Relaxed structures: Fm-3m YN(100) on F-43m ZnSe(100)

5 cells of YN(100) on 4 of ZnSe(100), with [031] along [01-1]; the film is strained by +3.3% and +3.3% in the plane and −1.3% along its normal. The learned potential PET-MAD placed the film on the substrate, for up to three pairs of terminations. DFT then relaxed up to 6 Å on each side of the interface, with the rest of the substrate held and the rest of the film rigid, and the same atoms of each slab alone.

The strained slab of Fm-3m YN(100) alone (50 N and 50 Y atoms), relaxed in r2SCAN+rVV10:
100
Lattice="0 7.9828 0 -7.9828 0 0 0 0 35.84" pbc="T T F"
Y -7.597 1.189 7.143
Y -4.404 2.785 7.143
Y -1.211 4.382 7.143
Y -6 5.978 7.143
Y -2.807 7.575 7.143
N -5.206 0.393 7.177
N -2.013 1.99 7.177
N -6.803 3.587 7.177
N -3.609 5.183 7.177
N -0.416 6.78 7.177
Y -5.203 0.39 9.477
N -7.598 1.19 9.459
Y -2.01 1.987 9.477
N -4.405 2.787 9.459
Y -6.799 3.583 9.477
N -1.212 4.384 9.459
Y -3.606 5.18 9.477
N -6.002 5.98 9.459
Y -0.413 6.777 9.477
N -2.809 7.577 9.459
N -5.203 0.392 11.889
Y -7.598 1.19 11.889
N -2.01 1.988 11.889
Y -4.405 2.787 11.889
N -6.8 3.585 11.889
Y -1.212 4.383 11.889
N -3.606 5.181 11.889
Y -6.001 5.98 11.889
N -0.413 6.778 11.889
Y -2.808 7.576 11.889
Y -5.203 0.392 14.302
N -7.598 1.19 14.302
Y -2.01 1.988 14.302
N -4.405 2.787 14.302
Y -6.8 3.585 14.302
N -1.212 4.383 14.302
Y -3.606 5.181 14.302
N -6.001 5.98 14.302
Y -0.413 6.778 14.302
N -2.808 7.576 14.302
N -5.203 0.392 16.714
Y -7.598 1.19 16.714
N -2.01 1.988 16.714
Y -4.405 2.787 16.714
N -6.8 3.585 16.714
Y -1.212 4.383 16.714
N -3.606 5.181 16.714
Y -6.001 5.98 16.714
N -0.413 6.778 16.714
Y -2.808 7.576 16.714
Y -5.203 0.392 19.126
N -7.598 1.19 19.126
Y -2.01 1.988 19.126
N -4.405 2.787 19.126
Y -6.8 3.585 19.126
N -1.212 4.383 19.126
Y -3.606 5.181 19.126
N -6.001 5.98 19.126
Y -0.413 6.778 19.126
N -2.808 7.576 19.126
N -5.203 0.392 21.538
Y -7.598 1.19 21.538
N -2.01 1.988 21.538
Y -4.405 2.787 21.538
N -6.8 3.585 21.538
Y -1.212 4.383 21.538
N -3.606 5.181 21.538
Y -6.001 5.98 21.538
N -0.413 6.778 21.538
Y -2.808 7.576 21.538
Y -5.203 0.392 23.95
N -7.598 1.19 23.95
Y -2.01 1.988 23.95
N -4.405 2.787 23.95
Y -6.8 3.585 23.95
N -1.212 4.383 23.95
Y -3.606 5.181 23.95
N -6.001 5.98 23.95
Y -0.413 6.778 23.95
N -2.808 7.576 23.95
N -5.208 0.389 26.386
Y -7.594 1.19 26.37
N -2.015 1.986 26.386
Y -4.401 2.787 26.37
N -6.805 3.583 26.386
Y -1.208 4.383 26.37
N -3.612 5.179 26.386
Y -5.997 5.98 26.37
N -0.419 6.776 26.386
Y -2.804 7.576 26.37
Y -5.203 0.387 28.702
N -7.603 1.185 28.678
Y -2.01 1.984 28.702
N -4.41 2.782 28.678
Y -6.8 3.58 28.702
N -1.217 4.379 28.678
Y -3.606 5.177 28.702
N -6.006 5.975 28.678
Y -0.413 6.773 28.702
N -2.813 7.572 28.678

The interface (50 N, 28 Se, 50 Y and 28 Zn atoms), relaxed in r2SCAN+rVV10:
156
Lattice="0 7.9828 0 -7.9828 0 0 0 0 57.6" pbc="T T F"
Se -0.01 1.993 6.548
Se -4.001 5.985 6.548
Zn -0.003 0.492 8.274
Zn -0.001 3.499 8.27
Zn -3.995 4.484 8.274
Zn -3.992 7.491 8.27
Se -5.989 0.002 9.591
Se -2.001 0.002 9.594
Se -5.992 3.994 9.594
Se -1.997 3.993 9.591
Zn -5.965 1.998 11.021
Zn -2.016 1.999 11.023
Zn -6.007 5.99 11.023
Zn -1.974 5.989 11.021
Se -3.991 1.996 12.428
Se 0 1.996 12.428
Se -3.991 5.987 12.428
Se 0 5.987 12.428
Zn -3.991 0 13.839
Zn 0 0 13.839
Zn -3.991 3.991 13.839
Zn 0 3.991 13.839
Se -5.987 0 15.25
Se -1.996 0 15.25
Se -5.987 3.991 15.25
Se -1.996 3.991 15.25
Zn -5.987 1.996 16.661
Zn -1.996 1.996 16.661
Zn -5.987 5.987 16.661
Zn -1.996 5.987 16.661
Se -3.991 1.996 18.072
Se 0 1.996 18.072
Se -3.991 5.987 18.072
Se 0 5.987 18.072
Zn -3.991 0 19.484
Zn 0 0 19.484
Zn -3.991 3.991 19.484
Zn 0 3.991 19.484
Se -5.986 0.003 20.907
Se -1.995 0.004 20.884
Se -5.987 3.991 20.879
Se -1.994 3.989 20.895
Zn -5.998 2.026 22.307
Zn -2.001 1.978 22.303
Zn -5.976 5.96 22.302
Zn -1.977 6.006 22.292
Se -3.999 1.858 23.728
Se -0.015 2.177 23.731
Se -3.966 5.811 23.708
Se -7.971 6.142 23.718
Zn -7.454 0.22 25.009
Zn -4.483 7.772 24.985
Zn -3.506 3.787 25.101
Zn -0.477 4.222 25.098
Se -5.964 7.891 26.742
Se -1.993 4.019 26.84
N -1.988 0.046 29.513
Y -4.387 0.874 29.481
Y -1.157 2.412 29.472
N -3.649 3.213 29.544
Y -5.982 4.036 29.521
N -0.335 4.867 29.545
Y -2.82 5.659 29.473
Y -7.582 7.198 29.486
N -6.829 1.676 29.556
N -5.131 6.409 29.56
Y -1.991 0.046 31.832
N -4.384 0.843 31.814
Y -6.78 1.637 31.84
N -1.201 2.44 31.815
Y -3.576 3.24 31.833
N -5.982 4.038 31.832
Y -0.404 4.833 31.834
N -2.779 5.634 31.815
Y -5.182 6.437 31.841
N -7.579 7.232 31.814
N -1.99 0.046 34.245
Y -4.385 0.844 34.245
N -6.78 1.642 34.245
Y -1.192 2.441 34.245
N -3.587 3.239 34.245
Y -5.982 4.037 34.245
N -0.394 4.835 34.245
Y -2.788 5.634 34.245
N -5.183 6.432 34.245
Y -7.578 7.23 34.245
Y -1.99 0.046 36.657
N -4.385 0.844 36.657
Y -6.78 1.642 36.657
N -1.192 2.441 36.657
Y -3.587 3.239 36.657
N -5.982 4.037 36.657
Y -0.394 4.835 36.657
N -2.788 5.634 36.657
Y -5.183 6.432 36.657
N -7.578 7.23 36.657
N -1.99 0.046 39.069
Y -4.385 0.844 39.069
N -6.78 1.642 39.069
Y -1.192 2.441 39.069
N -3.587 3.239 39.069
Y -5.982 4.037 39.069
N -0.394 4.835 39.069
Y -2.788 5.634 39.069
N -5.183 6.432 39.069
Y -7.578 7.23 39.069
Y -1.99 0.046 41.481
N -4.385 0.844 41.481
Y -6.78 1.642 41.481
N -1.192 2.441 41.481
Y -3.587 3.239 41.481
N -5.982 4.037 41.481
Y -0.394 4.835 41.481
N -2.788 5.634 41.481
Y -5.183 6.432 41.481
N -7.578 7.23 41.481
N -1.99 0.046 43.893
Y -4.385 0.844 43.893
N -6.78 1.642 43.893
Y -1.192 2.441 43.893
N -3.587 3.239 43.893
Y -5.982 4.037 43.893
N -0.394 4.835 43.893
Y -2.788 5.634 43.893
N -5.183 6.432 43.893
Y -7.578 7.23 43.893
Y -1.99 0.046 46.305
N -4.385 0.844 46.305
Y -6.78 1.642 46.305
N -1.192 2.441 46.305
Y -3.587 3.239 46.305
N -5.982 4.037 46.305
Y -0.394 4.835 46.305
N -2.788 5.634 46.305
Y -5.183 6.432 46.305
N -7.578 7.23 46.305
N -1.996 0.043 48.741
Y -4.381 0.844 48.725
N -6.785 1.64 48.741
Y -1.188 2.441 48.725
N -3.592 3.236 48.741
Y -5.978 4.037 48.725
N -0.399 4.833 48.741
Y -2.784 5.634 48.725
N -5.189 6.429 48.741
Y -7.574 7.23 48.725
N -4.39 0.839 51.034
N -1.197 2.436 51.034
N -5.987 4.032 51.034
N -2.794 5.629 51.034
N -7.583 7.226 51.034
Y -1.99 0.041 51.057
Y -6.78 1.638 51.057
Y -3.587 3.234 51.057
Y -0.394 4.831 51.057
Y -5.183 6.427 51.057
